Relaxed point defects in CaBi2B2O7 (Pnma)

Each is one defect in a periodic cell, named by the atoms that it adds and removes. Nearby atoms may have rearranged, and its site needn't be the most stable one. Unless it was free, the lattice is the bulk crystal's, which may come from another functional.

Co in place of one Ca atom (B16Bi16Ca7CoO56, charge +1, atomic moments summing to 3.9 μB), loosely relaxed in r2SCAN+rVV10:
96
Lattice="-8.8565 0 5.4431 -8.8565 0 -5.4431 0 -12.4531 0" pbc="T T T"
O -8.082 -10.763 -3.992
O -8.106 -7.899 -3.981
O -9.769 -4.774 -3.979
O -9.766 -1.448 -3.981
Bi -11.776 -5.136 -3.036
Bi -11.776 -1.084 -3.041
Ca -11.885 -9.341 -2.937
O -7.645 -4.793 -2.935
O -7.643 -1.435 -2.935
B -8.71 -10.816 -2.756
B -8.741 -7.848 -2.755
B -9.011 -4.798 -2.805
B -9.009 -1.427 -2.805
O -5.344 -9.341 -2.749
O -10.062 -10.884 -2.595
O -10.092 -7.766 -2.589
O -12.122 -3.111 -2.615
Bi -5.908 -7.367 -2.452
Ca -5.962 -3.113 -2.458
Bi -5.871 -11.33 -2.44
O -7.903 -10.89 -1.633
O -7.933 -7.798 -1.627
O -9.698 -4.88 -1.631
O -9.698 -1.346 -1.632
O -3.548 -11.054 -1.262
O -3.555 -7.623 -1.259
O -12.367 -10.979 -1.223
O -12.381 -7.707 -1.213
O -5.261 -4.883 -1.132
O -14.115 -4.817 -1.113
O -14.117 -1.415 -1.113
O -5.258 -1.344 -1.135
Bi -1.597 -11.538 -0.367
Bi -10.345 -11.356 -0.364
Bi -10.351 -7.319 -0.36
Bi -1.613 -7.138 -0.35
Ca -1.482 -3.116 -0.279
O -5.658 -10.982 -0.218
O -5.675 -7.7 -0.227
O -16.567 -3.114 -0.172
Ca -10.271 -3.115 -0.23
O -7.648 -3.118 -0.156
O -14.451 -11.072 -0.082
B -4.299 -11.015 -0.071
B -4.317 -7.666 -0.075
O -14.457 -7.609 -0.062
B -13.092 -11.036 -0.016
O -1.184 -9.334 -0.024
B -13.097 -7.645 -0.003
B -4.563 -4.784 0.03
B -13.415 -4.699 0.045
B -13.415 -1.531 0.044
B -4.562 -1.447 0.029
O -9.961 -9.336 0.132
Co -17.026 -9.348 0.167
Ca -7.379 -9.344 0.223
O -3.196 -4.792 0.163
O -12.05 -4.695 0.169
O -12.05 -1.537 0.167
O -3.195 -1.442 0.163
Bi -7.318 -5.152 0.341
Bi -16.147 -5.118 0.299
Bi -16.145 -1.115 0.3
Bi -7.318 -1.076 0.336
O -12.336 -11.128 1.118
O -3.592 -11.083 1.086
O -3.617 -7.597 1.088
O -12.336 -7.547 1.128
O -14.16 -4.669 1.23
O -5.31 -4.742 1.215
O -14.159 -1.562 1.229
O -5.309 -1.49 1.213
O -9.752 -4.762 1.518
O -9.751 -1.473 1.518
O -7.971 -11.039 1.709
O -7.963 -7.672 1.741
Bi -11.794 -5.126 2.356
Bi -11.796 -1.099 2.355
Ca -11.765 -9.339 2.51
O -7.629 -4.77 2.549
O -7.628 -1.467 2.547
O -5.496 -9.348 2.634
B -8.994 -4.822 2.687
B -8.992 -1.414 2.686
B -8.699 -10.913 2.847
O -10.06 -10.968 2.945
B -8.696 -7.81 2.873
O -12.014 -3.115 2.946
Ca -5.906 -3.117 2.919
O -10.054 -7.725 2.968
Bi -5.949 -11.325 3.176
Bi -5.953 -7.381 3.186
O -9.653 -4.968 3.878
O -9.652 -1.264 3.876
O -7.974 -10.817 4.063
O -7.967 -7.94 4.087

Co in place of one Ca atom (B16Bi16Ca7CoO56, charge +3, atomic moments summing to 1.9 μB), relaxed in r2SCAN+rVV10:
96
Lattice="-8.8565 0 5.4431 -8.8565 0 -5.4431 0 -12.4531 0" pbc="T T T"
O -8.223 -10.671 -4.118
O -8.218 -8.017 -4.116
O -9.765 -4.834 -4.003
O -9.766 -1.397 -4.001
Bi -11.771 -5.146 -2.989
Bi -11.776 -1.09 -2.988
Ca -11.918 -9.342 -2.937
O -7.637 -4.806 -2.95
O -7.637 -1.424 -2.949
B -8.766 -10.761 -2.821
B -8.765 -7.927 -2.819
B -9.003 -4.829 -2.826
B -9.003 -1.403 -2.825
O -5.295 -9.341 -2.743
O -12.128 -3.118 -2.683
O -10.102 -10.871 -2.611
O -10.101 -7.819 -2.612
Bi -5.832 -11.328 -2.439
Bi -5.836 -7.358 -2.437
Ca -5.979 -3.117 -2.443
O -7.899 -10.856 -1.761
O -7.898 -7.833 -1.759
O -9.7 -4.888 -1.652
O -9.701 -1.342 -1.653
O -3.583 -11.105 -1.23
O -12.384 -10.992 -1.206
O -12.384 -7.694 -1.208
O -3.583 -7.578 -1.23
O -5.241 -4.904 -1.151
O -5.238 -1.327 -1.154
O -14.094 -4.803 -1.141
O -14.091 -1.425 -1.144
Bi -1.666 -11.75 -0.353
Bi -10.355 -11.354 -0.374
Bi -10.353 -7.332 -0.372
Bi -1.661 -6.935 -0.354
Ca -1.48 -3.116 -0.271
O -5.706 -10.987 -0.219
O -5.706 -7.699 -0.22
O -16.584 -3.115 -0.181
Ca -10.214 -3.116 -0.219
O -1.156 -9.34 -0.077
O -7.629 -3.115 -0.14
O -14.441 -11.115 -0.022
B -13.082 -11.06 0.016
B -4.346 -11.035 -0.041
B -4.346 -7.65 -0.041
O -14.441 -7.566 -0.026
B -13.083 -7.626 0.014
B -4.537 -4.827 0.009
B -13.392 -4.676 0.012
B -13.393 -1.554 0.011
B -4.537 -1.404 0.006
Co -17.179 -9.341 0.085
O -9.91 -9.344 0.12
O -3.16 -4.883 0.133
O -12.024 -4.686 0.131
O -12.025 -1.548 0.13
O -3.159 -1.347 0.133
Ca -7.398 -9.344 0.218
Bi -7.287 -5.152 0.35
Bi -16.115 -5.109 0.287
Bi -16.114 -1.126 0.288
Bi -7.284 -1.08 0.349
O -12.296 -11.143 1.133
O -3.665 -11.111 1.128
O -3.663 -7.574 1.127
O -12.295 -7.544 1.129
O -5.276 -4.756 1.197
O -14.124 -4.635 1.207
O -14.125 -1.598 1.205
O -5.275 -1.477 1.194
O -9.753 -4.787 1.545
O -9.752 -1.443 1.544
O -7.94 -10.978 1.845
O -7.942 -7.713 1.842
Bi -11.834 -5.112 2.305
Bi -11.835 -1.117 2.306
Ca -11.757 -9.343 2.553
O -7.625 -4.802 2.564
O -7.623 -1.428 2.563
O -5.47 -9.342 2.692
B -8.989 -4.872 2.7
B -8.987 -1.358 2.699
B -8.716 -10.828 2.941
B -8.719 -7.853 2.939
Ca -5.899 -3.115 2.882
O -10.065 -10.955 3.021
O -10.07 -7.724 3.015
O -11.965 -3.115 2.963
Bi -5.932 -11.307 3.214
Bi -5.936 -7.377 3.209
O -9.636 -5.028 3.915
O -9.634 -1.202 3.914
O -8.001 -10.662 4.175
O -8.009 -8.012 4.176

Co in place of one Ca atom (B16Bi16Ca7CoO56, charge -1), relaxed in r2SCAN+rVV10:
96
Lattice="-8.8565 0 5.4431 -8.8565 0 -5.4431 0 -12.4531 0" pbc="T T T"
O -9.702 -4.758 -3.969
O -9.727 -1.463 -3.951
O -8.025 -11.286 -3.779
O -7.892 -8.054 -3.622
Bi -11.736 -1.029 -3.081
Bi -11.71 -5.094 -2.992
O -7.579 -4.826 -2.926
O -7.612 -1.572 -2.917
Ca -11.855 -9.326 -2.845
B -8.938 -4.806 -2.796
B -8.968 -1.453 -2.775
B -8.65 -11 -2.615
B -8.781 -7.913 -2.605
O -10.137 -7.709 -2.629
Bi -5.838 -7.371 -2.472
O -11.981 -3.073 -2.508
Ca -5.887 -3.12 -2.509
Bi -5.907 -11.419 -2.414
O -10.001 -10.803 -2.427
O -5.468 -9.4 -2.388
O -9.632 -4.871 -1.624
O -9.631 -1.28 -1.602
O -7.865 -10.973 -1.447
O -8.209 -7.867 -1.326
O -12.377 -11.054 -1.179
O -3.326 -10.906 -1.166
O -12.877 -7.799 -1.158
O -3.716 -7.586 -1.23
O -14.073 -4.828 -1.125
O -5.203 -4.776 -1.076
O -14.062 -1.359 -1.116
O -5.225 -1.42 -1.121
Bi -1.228 -11.165 -0.351
Bi -10.332 -11.308 -0.262
Bi -10.082 -7.317 -0.266
Bi -1.481 -7.035 -0.338
Ca -10.284 -3.073 -0.271
O -5.464 -11.173 -0.154
O -14.506 -11.032 -0.168
O -15.008 -7.549 -0.223
O -16.518 -3.053 -0.211
O -7.661 -3.103 -0.169
Ca -1.42 -3.063 -0.245
B -13.148 -11.063 -0.007
B -4.096 -11.048 -0.019
O -0.908 -9.099 0.044
Co -16.876 -8.229 -0.041
B -13.622 -7.705 0.009
B -4.374 -7.572 0
O -5.752 -7.511 -0.046
B -13.378 -4.726 0.037
B -4.512 -4.656 0.091
B -13.397 -1.479 0.066
B -4.537 -1.503 0.05
Ca -7.057 -9.421 0.216
O -10.542 -9.282 0.237
Bi -16.149 -5.088 0.246
O -12.014 -4.714 0.16
O -3.158 -4.624 0.241
O -12.039 -1.524 0.223
O -3.177 -1.503 0.182
Bi -7.221 -5.12 0.285
Bi -7.278 -1.069 0.308
Bi -16.172 -1.019 0.356
O -12.513 -11.169 1.194
O -3.421 -11.101 1.17
O -3.687 -7.562 1.18
O -14.122 -4.7 1.22
O -14.168 -1.49 1.234
O -5.287 -1.527 1.231
O -8.407 -7.675 1.283
O -13.075 -7.648 1.252
O -5.282 -4.65 1.258
O -8.099 -11.067 1.43
O -9.734 -4.694 1.506
O -9.732 -1.432 1.467
O -5.574 -9.428 2.391
Bi -11.753 -5.093 2.354
Bi -11.729 -1.049 2.419
Ca -11.863 -9.314 2.493
O -7.602 -4.813 2.533
O -7.614 -1.51 2.501
B -8.692 -10.997 2.645
B -8.868 -7.822 2.565
B -8.974 -1.441 2.641
B -8.961 -4.782 2.663
O -10.037 -10.825 2.854
O -10.181 -7.58 2.902
Bi -5.832 -7.408 2.93
O -12.039 -3.096 2.902
Ca -5.915 -3.087 2.976
Bi -5.885 -11.412 3.135
O -7.937 -8.174 3.514
O -7.945 -11.176 3.807
O -9.667 -1.321 3.806
O -9.632 -4.877 3.855

Co in place of one Ca atom (B16Bi16Ca7CoO56, charge -2, atomic moments summing to 1.1 μB), loosely relaxed in r2SCAN+rVV10:
96
Lattice="-8.8565 0 5.4431 -8.8565 0 -5.4431 0 -12.4531 0" pbc="T T T"
O -9.717 -4.724 -3.969
O -9.691 -1.499 -3.963
O -7.977 -10.422 -3.854
O -8.017 -7.509 -3.903
Bi -11.727 -1.055 -3.171
Ca -11.962 -9.385 -3.116
Bi -11.754 -5.111 -3.078
O -7.593 -4.713 -2.955
O -7.573 -1.434 -2.945
B -8.959 -4.746 -2.799
B -8.935 -1.425 -2.789
O -10.086 -10.836 -2.699
B -8.707 -10.698 -2.739
O -10.087 -7.756 -2.654
B -8.715 -7.68 -2.74
O -12.034 -3.086 -2.538
Ca -5.866 -3.114 -2.531
Bi -5.776 -11.346 -2.405
O -5.41 -9.292 -2.437
Bi -5.906 -7.274 -2.368
O -7.983 -7.707 -1.556
O -9.615 -4.863 -1.618
O -9.589 -1.299 -1.607
O -8.046 -10.947 -1.549
O -3.762 -11.34 -1.283
O -12.411 -7.801 -1.234
O -3.664 -7.321 -1.174
O -12.391 -10.905 -1.142
O -14.033 -4.892 -1.124
O -5.252 -4.79 -1.104
O -5.234 -1.456 -1.118
O -14.059 -1.405 -1.097
Bi -10.216 -11.352 -0.448
Bi -10.393 -7.362 -0.393
Ca -10.298 -3.089 -0.273
O -14.522 -11.153 -0.18
Bi -1.008 -10.937 -0.22
Bi -1.49 -7.459 -0.181
O -16.445 -3.131 -0.18
O -7.68 -3.128 -0.17
Ca -1.396 -3.131 -0.244
O -5.772 -11.137 -0.129
O -14.483 -7.721 -0.111
O -5.762 -7.546 -0.129
B -4.379 -11.263 -0.037
B -13.162 -11.008 0.028
O -2.436 -9.351 -0.028
O -9.91 -9.33 0.028
B -13.122 -7.768 -0.013
B -4.388 -7.434 0.01
B -4.531 -1.588 0.036
B -13.358 -4.787 0.053
B -4.557 -4.67 0.059
B -13.353 -1.487 0.076
Ca -7.365 -9.357 0.193
Co -16.927 -9.07 0.151
O -12.002 -4.752 0.201
O -3.198 -4.618 0.198
O -3.17 -1.641 0.154
O -12.004 -1.477 0.219
Bi -16.133 -5.184 0.313
Bi -7.313 -5.132 0.336
Bi -16.097 -1.104 0.28
Bi -7.269 -1.093 0.292
O -12.376 -7.692 1.126
O -3.762 -11.374 1.171
O -3.782 -7.372 1.231
O -14.134 -4.77 1.22
O -5.306 -4.684 1.237
O -5.268 -1.581 1.222
O -14.139 -1.527 1.232
O -8.308 -11.211 1.329
O -12.594 -11.04 1.261
O -9.691 -4.75 1.492
O -9.678 -1.495 1.453
O -8.087 -7.664 1.662
Bi -11.689 -5.151 2.442
O -5.568 -9.409 2.502
O -7.56 -1.552 2.503
Bi -11.637 -1.056 2.478
B -8.759 -11.071 2.599
O -7.585 -4.771 2.563
B -8.919 -1.521 2.625
B -8.948 -4.788 2.675
Ca -11.886 -9.36 2.794
B -8.735 -7.831 2.837
O -12.032 -3.113 2.873
O -10.076 -10.87 2.958
O -10.089 -7.78 3.043
Ca -5.851 -3.138 2.967
Bi -5.785 -11.445 3.103
Bi -5.912 -7.424 3.12
O -7.879 -11.152 3.674
O -9.647 -4.899 3.837
O -9.617 -1.436 3.788
O -7.916 -7.977 3.976

Co in place of one Ca atom (B16Bi16Ca7CoO56, atomic moments summing to 2.9 μB), loosely relaxed in r2SCAN+rVV10:
96
Lattice="-8.8565 0 5.4431 -8.8565 0 -5.4431 0 -12.4531 0" pbc="T T T"
O -9.767 -4.753 -3.972
O -9.766 -1.477 -3.972
O -8.015 -10.855 -3.92
O -8.015 -7.83 -3.92
Bi -11.783 -5.132 -3.059
Bi -11.78 -1.104 -3.061
Ca -11.845 -9.343 -2.999
O -7.643 -4.786 -2.933
O -7.642 -1.444 -2.932
O -5.389 -9.343 -2.766
B -9.008 -4.788 -2.799
B -9.008 -1.443 -2.8
B -8.719 -10.871 -2.742
B -8.718 -7.814 -2.742
O -10.078 -10.932 -2.606
O -10.077 -7.752 -2.607
O -12.115 -3.115 -2.576
Bi -5.955 -11.323 -2.489
Bi -5.951 -7.356 -2.49
Ca -5.947 -3.115 -2.476
O -7.955 -10.913 -1.573
O -7.954 -7.774 -1.575
O -9.692 -4.879 -1.626
O -9.692 -1.353 -1.626
O -12.365 -10.96 -1.233
O -3.54 -11.03 -1.246
O -12.364 -7.727 -1.232
O -3.54 -7.657 -1.246
O -5.262 -4.859 -1.124
O -14.117 -4.824 -1.108
O -14.118 -1.407 -1.106
O -5.262 -1.371 -1.124
Bi -10.342 -11.359 -0.373
Bi -10.345 -7.322 -0.373
Bi -1.582 -11.413 -0.3
Bi -1.586 -7.271 -0.305
Ca -1.471 -3.115 -0.272
O -5.681 -10.992 -0.239
O -5.68 -7.695 -0.239
O -16.553 -3.114 -0.169
Ca -10.304 -3.116 -0.24
O -7.658 -3.115 -0.169
O -14.448 -11.06 -0.093
B -4.325 -11.028 -0.083
B -4.325 -7.658 -0.083
O -14.447 -7.628 -0.093
B -13.087 -11.021 -0.026
B -13.086 -7.665 -0.026
B -4.565 -4.754 0.037
B -4.565 -1.476 0.038
O -9.956 -9.342 0.113
B -13.421 -4.718 0.056
B -13.421 -1.513 0.057
Co -16.861 -9.341 0.159
Ca -7.376 -9.342 0.23
O -1.281 -9.342 0.167
O -12.058 -4.71 0.184
O -3.201 -4.738 0.169
O -12.058 -1.521 0.184
O -3.201 -1.492 0.17
Bi -7.315 -5.15 0.328
Bi -16.161 -5.132 0.296
Bi -16.164 -1.106 0.298
Bi -7.317 -1.085 0.326
O -12.334 -11.115 1.109
O -3.642 -11.125 1.094
O -12.334 -7.571 1.11
O -3.642 -7.561 1.094
O -14.176 -4.692 1.233
O -5.315 -4.732 1.22
O -14.176 -1.537 1.234
O -5.316 -1.498 1.221
O -9.749 -4.759 1.493
O -9.748 -1.47 1.492
O -7.99 -11.046 1.7
O -7.99 -7.64 1.701
Bi -11.772 -5.141 2.379
Bi -11.769 -1.097 2.378
Ca -11.788 -9.342 2.516
O -7.626 -4.749 2.532
O -7.626 -1.481 2.532
O -5.503 -9.344 2.602
B -8.99 -4.794 2.666
B -8.99 -1.436 2.665
B -8.691 -10.904 2.855
B -8.691 -7.781 2.855
O -12.036 -3.115 2.914
Ca -5.909 -3.116 2.932
O -10.051 -10.927 2.978
O -10.051 -7.759 2.978
Bi -5.934 -11.321 3.16
Bi -5.932 -7.356 3.16
O -9.663 -4.917 3.844
O -9.663 -1.313 3.843
O -7.934 -10.808 4.045
O -7.934 -7.877 4.045

Co in place of one Ca atom (B16Bi16Ca7CoO56, charge +2, atomic moments summing to 2.9 μB), loosely relaxed in r2SCAN+rVV10:
96
Lattice="-8.8565 0 5.4431 -8.8565 0 -5.4431 0 -12.4531 0" pbc="T T T"
O -8.203 -10.69 -4.108
O -8.201 -7.996 -4.106
O -9.761 -4.798 -3.986
O -9.761 -1.434 -3.987
Ca -11.901 -9.343 -2.962
Bi -11.772 -5.132 -3.019
Bi -11.771 -1.101 -3.021
O -7.633 -4.806 -2.943
O -7.635 -1.424 -2.943
B -8.755 -10.767 -2.819
B -8.755 -7.918 -2.818
B -9 -4.817 -2.812
B -9.001 -1.414 -2.812
O -5.305 -9.343 -2.75
O -10.094 -10.877 -2.618
O -10.095 -7.81 -2.618
O -12.12 -3.115 -2.622
Bi -5.845 -11.326 -2.455
Bi -5.845 -7.358 -2.454
Ca -5.969 -3.115 -2.441
O -7.899 -10.851 -1.746
O -7.9 -7.832 -1.745
O -9.69 -4.893 -1.637
O -9.69 -1.338 -1.636
O -3.591 -11.096 -1.243
O -12.38 -10.986 -1.217
O -12.38 -7.699 -1.217
O -3.59 -7.589 -1.242
O -5.251 -4.893 -1.134
O -14.1 -4.811 -1.123
O -14.098 -1.421 -1.123
O -5.25 -1.338 -1.134
Bi -10.354 -11.352 -0.382
Bi -10.353 -7.33 -0.379
Bi -1.647 -11.624 -0.337
Bi -1.647 -7.056 -0.338
Ca -1.484 -3.118 -0.288
O -5.712 -10.989 -0.231
O -5.712 -7.695 -0.231
O -16.568 -3.115 -0.179
Ca -10.248 -3.119 -0.225
O -7.644 -3.115 -0.15
B -4.354 -11.036 -0.056
O -1.269 -9.341 -0.058
B -4.354 -7.648 -0.055
O -14.436 -11.11 -0.031
B -13.079 -11.051 0.008
O -14.436 -7.576 -0.032
B -13.079 -7.634 0.008
B -4.548 -4.798 0.026
B -13.399 -4.689 0.033
B -13.399 -1.544 0.034
B -4.548 -1.433 0.025
Co -17.152 -9.342 0.083
O -9.903 -9.343 0.103
Ca -7.398 -9.341 0.212
O -3.177 -4.828 0.156
O -12.033 -4.693 0.155
O -12.033 -1.54 0.155
O -3.176 -1.404 0.155
Bi -16.123 -5.117 0.288
Bi -16.121 -1.114 0.291
Bi -7.299 -5.143 0.351
Bi -7.295 -1.088 0.352
O -12.29 -11.129 1.122
O -3.665 -11.114 1.109
O -12.291 -7.556 1.122
O -3.665 -7.572 1.11
O -5.293 -4.743 1.211
O -14.139 -4.646 1.222
O -14.139 -1.586 1.222
O -5.292 -1.489 1.211
O -9.742 -4.776 1.534
O -9.741 -1.455 1.533
O -7.944 -10.983 1.812
O -7.943 -7.703 1.814
Bi -11.799 -5.118 2.337
Bi -11.802 -1.114 2.338
Ca -11.755 -9.341 2.548
O -7.616 -4.789 2.559
O -7.616 -1.442 2.559
O -5.463 -9.343 2.679
B -8.98 -4.852 2.698
B -8.98 -1.379 2.697
B -8.709 -10.837 2.916
B -8.709 -7.847 2.917
Ca -5.905 -3.118 2.908
O -10.06 -10.952 3
O -10.061 -7.732 3
O -11.972 -3.115 2.958
Bi -5.929 -11.303 3.214
Bi -5.928 -7.38 3.212
O -9.634 -5.01 3.898
O -9.635 -1.222 3.897
O -7.985 -10.682 4.147
O -7.987 -8 4.149

Co in place of one Ca atom (B16Bi16Ca7CoO56, charge -1), loosely relaxed in HSE06:
96
Lattice="-8.8565 0 5.4431 -8.8565 0 -5.4431 0 -12.4531 0" pbc="T T T"
O -9.733 -4.749 -3.97
O -9.759 -1.466 -3.965
O -7.964 -11.3 -3.744
O -7.88 -8.027 -3.613
Bi -11.747 -1.048 -3.098
Bi -11.72 -5.09 -3.017
Ca -11.815 -9.323 -2.857
O -7.62 -4.787 -2.93
O -7.66 -1.597 -2.924
B -8.974 -4.784 -2.8
B -9.009 -1.469 -2.789
B -8.603 -10.995 -2.599
B -8.752 -7.903 -2.593
O -10.109 -7.724 -2.592
O -5.423 -9.412 -2.497
Bi -5.816 -7.395 -2.456
O -12.003 -3.082 -2.538
Ca -5.918 -3.116 -2.479
Bi -5.904 -11.405 -2.395
O -9.947 -10.799 -2.421
O -9.669 -4.856 -1.637
O -9.684 -1.305 -1.629
O -7.823 -10.943 -1.433
O -8.18 -7.848 -1.32
O -12.33 -11.069 -1.201
O -3.289 -10.888 -1.189
O -12.852 -7.781 -1.155
O -3.681 -7.595 -1.25
O -14.116 -4.807 -1.101
O -5.234 -4.77 -1.055
O -14.109 -1.38 -1.093
O -5.269 -1.42 -1.09
Bi -1.229 -11.134 -0.37
Bi -1.49 -7.062 -0.378
Bi -10.315 -11.301 -0.281
Bi -10.055 -7.336 -0.271
Ca -10.32 -3.073 -0.272
Ca -1.458 -3.068 -0.263
O -14.44 -11.051 -0.17
O -5.417 -11.112 -0.176
O -14.978 -7.547 -0.219
O -16.539 -3.056 -0.175
O -7.669 -3.115 -0.15
O -5.709 -7.576 -0.079
B -13.088 -11.083 -0.028
B -4.055 -11.014 -0.042
O -0.908 -9.09 0.034
Co -16.86 -8.23 -0.033
B -13.594 -7.684 0.007
B -4.339 -7.604 -0.023
B -13.419 -4.705 0.054
B -4.538 -4.663 0.103
B -13.442 -1.494 0.081
B -4.578 -1.504 0.071
O -10.506 -9.29 0.216
O -12.061 -4.688 0.175
O -3.188 -4.636 0.245
O -12.09 -1.554 0.233
O -3.223 -1.527 0.2
Ca -7.048 -9.417 0.264
Bi -16.157 -5.062 0.273
Bi -7.228 -5.11 0.301
Bi -7.304 -1.093 0.332
Bi -16.19 -1.032 0.377
O -3.372 -11.071 1.136
O -3.64 -7.59 1.141
O -12.425 -11.183 1.153
O -13.057 -7.613 1.247
O -14.162 -4.68 1.231
O -14.204 -1.491 1.248
O -5.327 -1.515 1.246
O -8.4 -7.678 1.288
O -5.304 -4.656 1.267
O -8.044 -11.08 1.469
O -9.764 -4.69 1.493
O -9.769 -1.44 1.461
Bi -11.758 -5.089 2.336
O -5.551 -9.432 2.45
Ca -11.834 -9.317 2.446
Bi -11.741 -1.075 2.391
O -7.637 -4.78 2.512
O -7.661 -1.54 2.491
B -8.848 -7.816 2.568
B -8.992 -4.764 2.645
B -9.013 -1.457 2.631
B -8.645 -10.999 2.673
O -9.98 -10.793 2.871
O -10.16 -7.588 2.9
O -12.057 -3.103 2.889
Bi -5.823 -7.429 2.98
Ca -5.946 -3.088 2.99
Bi -5.877 -11.411 3.165
O -7.919 -8.146 3.518
O -7.908 -11.188 3.835
O -9.66 -4.859 3.831
O -9.706 -1.335 3.788

Co in place of one Ca atom (B16Bi16Ca7CoO56, charge -2, atomic moments summing to 1.2 μB), loosely relaxed in HSE06:
96
Lattice="-8.8565 0 5.4431 -8.8565 0 -5.4431 0 -12.4531 0" pbc="T T T"
O -9.764 -4.73 -3.966
O -9.766 -1.498 -3.969
O -7.955 -10.852 -3.924
O -7.953 -7.79 -3.924
Ca -11.929 -9.342 -3.138
Bi -11.78 -5.12 -3.132
Bi -11.785 -1.108 -3.133
O -7.651 -4.746 -2.946
O -7.651 -1.482 -2.946
B -8.653 -10.861 -2.764
B -8.656 -7.806 -2.766
B -9.012 -4.767 -2.797
B -9.012 -1.461 -2.8
O -10.023 -10.877 -2.656
O -10.024 -7.8 -2.659
O -5.343 -9.341 -2.6
O -12.088 -3.115 -2.555
Ca -5.93 -3.116 -2.501
Bi -5.868 -11.322 -2.384
Bi -5.878 -7.363 -2.396
O -7.933 -10.941 -1.577
O -7.934 -7.747 -1.577
O -9.668 -4.874 -1.623
O -9.668 -1.356 -1.626
O -12.305 -10.919 -1.258
O -12.305 -7.773 -1.254
O -3.625 -11.338 -1.245
O -3.611 -7.341 -1.228
O -14.126 -4.84 -1.076
O -5.315 -4.779 -1.077
O -5.316 -1.451 -1.077
O -14.126 -1.407 -1.072
Bi -10.288 -11.316 -0.435
Bi -10.29 -7.376 -0.434
Ca -10.364 -3.114 -0.284
Ca -1.463 -3.118 -0.252
O -5.695 -11.067 -0.189
Bi -1.339 -11.149 -0.21
O -5.694 -7.622 -0.2
Bi -1.355 -7.525 -0.217
B -4.322 -11.235 -0.054
O -14.361 -11.081 -0.139
O -14.365 -7.631 -0.139
O -16.51 -3.117 -0.143
O -7.705 -3.115 -0.129
B -13.01 -10.984 -0.046
O -9.837 -9.342 0.015
O -2.424 -9.339 0.006
B -13.013 -7.714 -0.044
B -4.326 -7.451 -0.048
Co -16.964 -9.334 0.057
B -13.426 -4.746 0.085
B -4.61 -4.662 0.072
B -4.61 -1.573 0.071
B -13.423 -1.493 0.088
Ca -7.335 -9.343 0.227
O -12.077 -4.722 0.219
O -3.258 -4.589 0.198
O -3.259 -1.648 0.195
O -12.075 -1.509 0.219
Bi -16.159 -5.128 0.326
Bi -7.328 -5.124 0.35
Bi -16.147 -1.108 0.323
Bi -7.328 -1.104 0.352
O -12.264 -11.02 1.087
O -12.268 -7.664 1.09
O -3.743 -11.351 1.171
O -3.756 -7.339 1.182
O -14.196 -4.727 1.248
O -5.353 -4.683 1.25
O -5.351 -1.553 1.25
O -14.193 -1.513 1.252
O -9.745 -4.749 1.465
O -9.741 -1.48 1.464
O -8.049 -11.086 1.61
O -8.053 -7.598 1.607
Bi -11.71 -5.149 2.434
Bi -11.706 -1.077 2.433
O -7.646 -4.709 2.532
O -7.643 -1.519 2.536
O -5.498 -9.347 2.572
B -9.002 -4.748 2.642
B -8.999 -1.483 2.641
Ca -11.827 -9.344 2.717
B -8.656 -10.918 2.802
B -8.662 -7.764 2.799
O -12.061 -3.115 2.869
O -10.007 -10.877 3.018
O -10.014 -7.793 3.015
Ca -5.908 -3.118 2.984
Bi -5.861 -11.334 3.149
Bi -5.861 -7.363 3.149
O -9.703 -4.843 3.796
O -9.704 -1.392 3.794
O -7.841 -10.837 3.94
O -7.847 -7.856 3.935
